Relaxed structures: amorphous As47Sb11.5Se41.5

A learned potential made each cell by melting and quenching, and set its density. DFT then relaxed only the atoms.

A cell of the glass (As37Sb9Se33), relaxed in r2SCAN-D3:
79
Lattice="13.3051 0 0 0 13.3051 0 0 0 13.3051" pbc="T T T"
Se 3.513 8.316 0.016
Sb 7.703 4.51 0.384
As 9.39 12.759 0.572
Se 10.597 1.511 0.777
As 3.735 6.114 0.88
Sb 1.651 12.498 1.244
Se 9.368 7.106 1.44
As 3.629 0.967 1.519
Se 6.016 6.1 1.913
As 0.15 3.103 2.045
Se 11.12 10.496 2.076
Sb 11.71 8.022 2.188
As 6.789 11.162 2.163
Sb 2.742 3.218 2.737
Se 4.455 10.915 2.8
As 6.917 0.19 3.067
As 10.395 1.727 3.193
As 12.516 5.075 3.216
Se 0.192 12.851 3.345
Se 10.287 4.112 3.381
As 9.173 9.724 3.625
As 4.44 13.194 3.627
As 5.655 4.441 3.747
As 12.796 1.747 3.944
Se 0.738 8.963 4.396
As 9.901 11.977 4.515
Se 10.607 7.908 4.593
As 4.05 5.971 4.898
Se 2.749 2.303 5.174
As 7.42 5.47 5.203
Se 7.028 8.905 5.157
Se 7.732 12.873 5.264
Se 13.193 5.045 5.531
As 2.933 9.146 5.471
As 8.221 3.326 6.088
Sb 13.056 7.582 6.334
Se 2.466 11.395 6.275
As 2.884 4.382 6.434
As 4.808 11.944 6.498
Se 10.987 11.42 6.611
As 12.638 13.242 6.648
As 6.04 2.362 6.679
As 5.675 6.233 6.8
As 10.654 1.384 7.131
As 7.736 9.866 7.161
Se 2.335 7.681 7.297
Se 9.544 6.484 7.412
As 5.371 9.924 7.848
As 4.914 4.147 7.932
As 8.863 4.335 8.288
As 11.201 3.401 8.524
Se 6.722 1.026 8.569
As 4.571 13.237 8.638
As 8.209 7.971 8.756
Se 0.956 1.683 9.124
As 13.15 12.859 9.091
As 10.685 0.123 9.266
Se 10.134 9.273 9.487
Se 5.339 11.313 9.882
As 1.121 6.946 10.206
As 0.133 9.247 10.279
Se 10.609 2.145 10.522
Se 2.233 10.396 10.498
Sb 8.737 11.301 10.518
Sb 3.521 8.156 10.668
Sb 2.443 1.348 11.267
Se 7.756 5.958 11.605
Se 11.55 5.427 11.93
As 4.261 4.911 12.016
Se 10.756 11.857 12.09
Se 2.105 3.797 12.206
Sb 9.884 7.459 12.226
Se 7.355 9.731 12.198
Se 7.488 0.181 12.509
As 0.307 6.569 12.524
Se 0.433 0.467 12.6
Se 12.832 8.869 12.645
Se 5.624 3.157 12.869
As 6.094 11.6 13.109

A cell of the glass (As37Sb9Se33), relaxed in r2SCAN-D3:
79
Lattice="13.3051 0 0 0 13.3051 0 0 0 13.3051" pbc="T T T"
As 0.631 6.086 0.277
As 4.071 10.925 0.273
As 2.779 7.38 0.504
As 12.354 12.848 0.603
Sb 6.02 9.085 0.798
As 6.928 5.22 0.874
As 9.734 10.125 1.027
Se 9.034 6.38 1.255
Sb 11.964 2.17 1.441
Se 7.541 11.112 1.355
Sb 3.134 0.959 1.484
Se 3.614 3.515 1.53
As 7.233 3.025 2.03
As 12.958 10.94 2.072
Se 4.846 8.942 3.112
Se 10.789 10.85 3.082
Se 1.096 1.191 3.204
Se 10.4 1.304 3.29
As 5.172 3.224 3.411
Se 4.957 0.867 3.575
As 12.236 7.128 3.723
As 1.154 12.161 3.777
Sb 9.149 3.571 3.862
As 5.179 6.598 3.9
As 1.919 5.532 3.98
Se 12.944 4.793 4.175
Se 7.471 6.254 4.21
Se 1.171 7.919 4.235
As 5.688 11.235 4.862
As 7.529 9.552 5.037
Se 7.897 2.148 5.637
Se 10.907 7.846 5.569
Se 12.895 12.334 5.578
Se 3.692 10.329 5.901
Se 2.439 4.479 6.096
As 4.631 7.245 6.267
Se 9.072 10.754 6.403
As 4.794 4.771 6.638
As 7.016 7.856 6.769
Se 6.177 12.714 6.814
Sb 12.907 8.97 6.99
As 2.943 0.424 7.129
Sb 9.767 1.202 7.221
Se 11.574 3.015 7.172
As 10.237 5.016 7.296
As 0.683 12.764 7.704
As 3.892 11.583 7.929
As 0.217 6.514 7.962
As 7.67 11.379 8.221
As 8.11 4.182 8.363
Se 6.456 9.394 8.684
Se 1.568 10.736 8.657
As 9.974 7.981 8.883
Se 4.354 4.872 9.065
Se 11.555 9.728 9.123
As 11.476 6.017 9.191
Se 3.071 1.25 9.438
As 5.479 1.517 9.649
As 8.751 2.141 9.585
As 3.686 7.184 9.799
Sb 6.948 5.963 10.077
As 1.224 7.341 10.059
Se 12.161 0.346 10.335
Sb 11.126 2.694 10.814
Se 9.024 7.766 11.149
As 6.275 12.872 11.132
Se 4.338 11.43 11.233
As 1.256 5.216 11.309
As 5.187 2.832 11.811
As 3.6 5.886 11.927
As 0.614 13.162 11.94
As 7.386 4.092 11.955
Sb 10.499 6 12.448
Se 1.346 1.969 12.641
Se 10.53 11.858 12.798
Se 2.193 9.519 12.915
Se 6.058 0.954 13.111
Se 9.926 2.177 13.08
Se 12.287 7.778 13.097

A cell of the glass (As37Sb9Se32), relaxed in r2SCAN-D3:
78
Lattice="13.2433 0 0 0 13.2433 0 0 0 13.2433" pbc="T T T"
As 2.876 0.779 0.026
Se 6.389 0.837 0.036
Sb 3.952 6.683 0.079
Se 11.569 5.744 0.265
Se 4.524 10.66 0.331
Sb 0.155 7.593 0.462
Se 12.626 1.235 0.729
As 4.889 4.16 0.702
Se 8.278 10.192 0.767
Sb 11.777 12.027 0.958
As 2.649 3.102 1.057
As 4.707 12.916 1.33
Se 0.801 11.033 1.776
As 10.01 6.19 2.048
As 6.197 10.172 2.04
As 8.789 2.792 2.129
Se 2.764 7.165 2.345
Se 6.42 7.761 2.268
As 10.777 8.429 2.696
As 10.881 2.746 3.418
Se 2.735 3.049 3.503
As 7.202 4.124 3.526
Se 11.018 11.952 3.474
As 8.194 0.821 3.565
As 4.716 6.728 3.637
As 6.017 1.953 3.737
Se 13.231 5.642 3.719
Se 3.473 10.628 4.013
As 2.805 0.699 4.11
As 10.942 5.118 4.103
As 12.865 7.968 4.107
As 0.076 11.426 4.073
Se 0.447 0.563 4.345
Se 9.391 8.419 4.678
As 5.483 11.61 5.046
As 9.565 1.884 5.371
Sb 3.844 8.451 5.546
Se 8.285 3.908 5.725
Se 6.223 9.443 5.814
As 11.303 7.84 6.068
As 4.166 4.52 6.259
Sb 5.832 2.42 6.383
Se 3.345 1.098 6.536
Se 11.544 10.128 6.861
Se 8.437 12.166 6.891
Se 5.536 6.287 7.196
Se 1.056 6.614 7.308
Sb 4.073 11.825 7.275
As 0.597 10.095 7.613
As 12.575 4.896 7.737
Sb 7.767 10.1 8.472
As 7.526 0.355 8.587
Se 11.412 2.003 8.565
As 0.445 2.815 8.616
As 3.496 3.855 8.569
As 0.569 8.107 9.116
Se 9.866 7.011 9.162
Se 0.398 11.839 9.291
As 5.855 11.9 9.308
As 4.595 5.788 9.382
As 10.04 3.645 9.831
As 11.655 5.548 9.941
Se 2.758 8.844 9.906
Se 9.079 13.236 10.393
Se 6.601 4.26 10.513
As 9.38 10.868 10.519
Se 0.686 2.962 11.032
Se 6.678 8.456 10.983
Sb 1.502 10.634 11.314
As 4.688 1.208 11.608
As 12.218 1.291 11.553
As 4.472 3.669 11.579
Sb 8.956 7.279 11.637
As 7.305 10.674 11.848
Se 12.552 9.315 11.871
Se 10.369 2.773 12.047
Se 1.643 6.073 12.237
As 8.007 4.914 12.323

A cell of the glass (As37Sb9Se33), relaxed in r2SCAN-D3:
79
Lattice="13.3051 0 0 0 13.3051 0 0 0 13.3051" pbc="T T T"
As 3.805 7.886 0.17
Se 13.063 3.559 0.655
As 6.89 5.436 0.721
Se 9.286 1.885 0.842
Se 3.96 10.916 0.978
Se 3.388 4.206 1.173
Se 7.87 11.148 1.511
Sb 10.677 3.917 1.644
As 1.542 0.837 1.925
As 0.49 10.45 2.066
Sb 5.656 12.438 2.173
Se 9.772 7.961 2.297
As 2.798 7.728 2.409
As 13.051 12.702 2.842
As 0.551 2.941 2.851
As 2.808 10.157 2.933
Sb 12.092 7.095 3.022
Se 6.545 7.497 3.252
As 9.063 11.031 3.558
Se 11.581 2.634 3.717
Se 3.113 0.625 3.757
Se 5.827 3.566 3.764
Se 13.019 9.297 4.025
As 4.399 7.272 4.275
Se 8.264 13.124 4.529
Sb 3.819 4.641 4.92
Sb 7.899 4.571 4.964
Sb 7.649 9.155 5.021
Sb 1.254 12.563 5.05
Se 5.477 10.525 5.156
Se 11.194 6.644 5.429
As 13.109 5.278 5.837
Se 11.424 11.682 5.807
As 4.006 8.866 6.022
As 9.986 0.382 6.13
Se 0.183 1.389 6.145
Se 8.119 2.746 6.821
Se 6.768 6.058 6.768
Se 1.451 6.59 7.006
As 5.775 2.302 7.052
As 2.115 2.279 7.268
Se 3.756 12.555 7.336
As 4.918 4.702 7.379
As 8.645 10.724 7.35
As 12.097 3.892 7.61
Se 0.831 10.359 7.819
As 10.595 9.427 8.073
As 12.013 11.444 8.188
Se 9.125 12.934 8.283
As 5.745 12.385 8.648
Sb 0.125 8.049 8.745
As 0.92 3.791 8.84
As 2.313 0.425 8.855
Se 7.428 9.435 8.978
As 6.065 1.428 9.396
Se 11.397 5.409 9.358
Se 7.601 5.725 10.225
As 3.833 1.706 10.328
Se 13.2 2.148 10.291
As 9.443 9.14 10.254
Se 9.767 2.183 10.42
Se 2.074 7.996 10.445
Se 4.895 11.409 10.648
As 5.681 7.018 10.836
As 11.499 3.675 11.085
As 4.221 5.069 11.138
Se 9.288 11.269 11.377
Se 12.685 10.554 11.498
As 3.832 13.142 11.954
As 8.167 2.663 12.153
As 8.628 5.111 12.343
Sb 0.761 8.693 12.611
As 2.59 5.83 12.829
Se 11.996 6.986 12.765
As 5.294 3.85 13.033
As 10.854 10.644 13.076
As 6.259 7.644 13.159
As 10.015 8.218 13.172
Se 5.719 0.547 13.281

A cell of the glass (As37Sb9Se33), relaxed in r2SCAN-D3:
79
Lattice="13.3051 0 0 0 13.3051 0 0 0 13.3051" pbc="T T T"
As 10.41 0.588 0.128
Sb 8.498 9.156 0.141
As 8.766 2.328 0.801
Se 0.458 12.551 0.911
As 10.675 5.451 0.963
Se 0.899 8.649 0.962
As 13.136 5.021 1.295
Se 7.442 5.992 1.382
Sb 12.351 10.402 1.606
As 5.871 4.194 1.795
Se 3.612 5.062 1.826
As 12.506 2.692 1.952
As 3.977 13.181 2.029
As 10.192 3.526 2.475
Se 8.5 9.533 2.718
As 7.666 1.113 2.753
Se 6.134 12.516 2.888
As 2.625 11.328 3.178
Se 0.166 6.212 3.395
Se 2.915 1.516 3.457
Sb 11.455 7.854 3.574
Sb 7.546 7.255 3.684
Se 9.445 0.092 3.918
As 1.397 13.189 4.33
Se 9.74 6.326 4.743
As 6.382 2.1 4.75
Se 7.026 4.258 5.199
Se 13.037 3.189 5.3
Se 3.562 10.618 5.293
Se 12.831 9.087 5.435
As 8.228 0.739 5.97
Se 3.122 6.763 6.037
Sb 9.693 2.951 6.125
Se 9.29 10.274 6.111
As 1.897 3.339 6.367
As 11.933 1.409 6.508
As 2.475 12.392 6.548
Se 5.939 8.232 6.842
Se 4.362 0.55 6.96
As 1.294 5.656 7.086
As 5.102 5.955 7.161
As 11.224 9.594 7.194
Sb 5.897 11.839 7.624
Se 12.155 11.816 7.886
As 9.737 7.101 8.123
Se 1.482 2.047 8.338
Sb 7.881 9.042 8.372
Se 1.578 9.348 8.504
As 11.675 4.413 8.595
As 7.994 5.37 8.556
As 12.451 2.074 8.835
As 9.423 3.375 8.753
Se 5.054 3.311 9.102
Se 7.111 0.076 9.332
Se 1.958 5.628 9.388
As 3.792 8.809 9.402
As 4.323 5.587 9.612
Se 4.647 11.01 9.788
As 13.297 9.075 10.223
As 12.326 11.416 10.247
Se 1.092 12.674 10.39
As 10.24 7.214 10.556
Sb 8.648 11.727 10.624
Sb 3.94 1.567 10.691
Se 6.822 7.961 10.72
As 11.961 5.427 10.83
As 8.124 5.957 10.962
Se 9.885 0.645 11.111
Se 3.419 8.434 11.786
Se 2.248 2.888 12.173
As 1.451 9.624 12.188
As 10.506 4.024 12.251
As 2.027 12.077 12.466
Se 5.668 1.63 12.624
As 5.878 3.993 12.604
As 3.489 4.869 12.684
Se 11.022 9.777 12.824
As 12.166 2.241 12.85
Se 7.477 11.501 12.923

A cell of the glass (As37Sb9Se32), relaxed in r2SCAN-D3:
78
Lattice="13.2433 0 0 0 13.2433 0 0 0 13.2433" pbc="T T T"
Se 10.142 0.709 0.1
Se 1.654 1.666 0.111
As 1.904 5.949 0.113
As 7.071 2.933 0.334
As 4.124 11.565 0.334
Se 4.017 4.861 0.559
As 12.809 2.64 0.837
Se 3.862 8.536 1.006
As 9.228 3.379 1.49
As 2.833 3.095 1.733
As 0.792 4.527 1.924
As 11.965 11.782 1.902
Se 7.458 12.578 1.856
Se 8.383 5.597 2.149
As 5.681 10.884 2.164
Sb 6.279 1.616 2.517
Se 0.58 10.328 2.458
Se 10.017 10.715 2.987
As 2.87 13.179 3.365
Se 12.438 0.294 3.482
Se 8.641 2.243 3.548
Sb 4.88 6.504 3.795
Se 2.298 6.705 3.77
As 10.873 7.487 4.061
As 9.605 5.326 4.214
As 4.819 11.973 4.268
As 8.593 8.416 4.484
Sb 0.906 11.837 4.543
As 3.478 1.828 4.833
Se 1.362 2.907 4.877
As 3.539 9.995 5.08
As 10.18 11.645 5.178
Se 5.356 8.528 5.442
Se 8.101 12.898 5.505
Se 7.956 6.336 5.648
Se 4.706 4.819 5.85
Sb 2.175 5.214 5.948
Se 11.735 7.08 6.301
As 12.702 9.293 6.477
As 9.165 9.729 6.466
As 7.114 11.1 6.814
Se 3.754 0.841 7.135
Se 13.213 0.475 7.158
Se 10.197 2.819 7.325
Se 1.515 8.496 7.431
As 2.822 10.52 7.476
As 10.862 0.473 7.668
As 12.176 3.866 8.236
As 2.932 2.748 8.376
As 11.503 10.337 8.509
As 4.594 9.425 8.897
Sb 7.584 4.407 9.117
Se 7.628 11.54 9.126
Sb 1.496 0.69 9.271
Se 6.781 1.962 9.4
As 11.018 8.082 9.558
Se 0.706 6.211 9.887
Se 0.08 10.872 9.898
As 5.325 11.597 9.95
Se 8.66 7.906 9.996
As 10.528 0.823 10.103
As 12.538 2.164 10.066
Se 5.387 5.387 10.121
As 11.621 5.508 10.116
Sb 4.622 2.93 10.563
Se 3.16 8.789 10.716
Se 9.053 4.351 11.328
As 1.603 4.506 11.371
As 11.833 8.792 11.799
As 12.552 3.789 11.886
Sb 11.887 12.485 11.854
As 8.558 6.622 12.054
As 5.035 8.344 12.211
Se 10.231 10.539 12.219
As 5.977 10.687 12.153
Sb 7.55 0.469 12.6
Se 4.665 0.638 13.141
Se 10.72 7.083 13.076
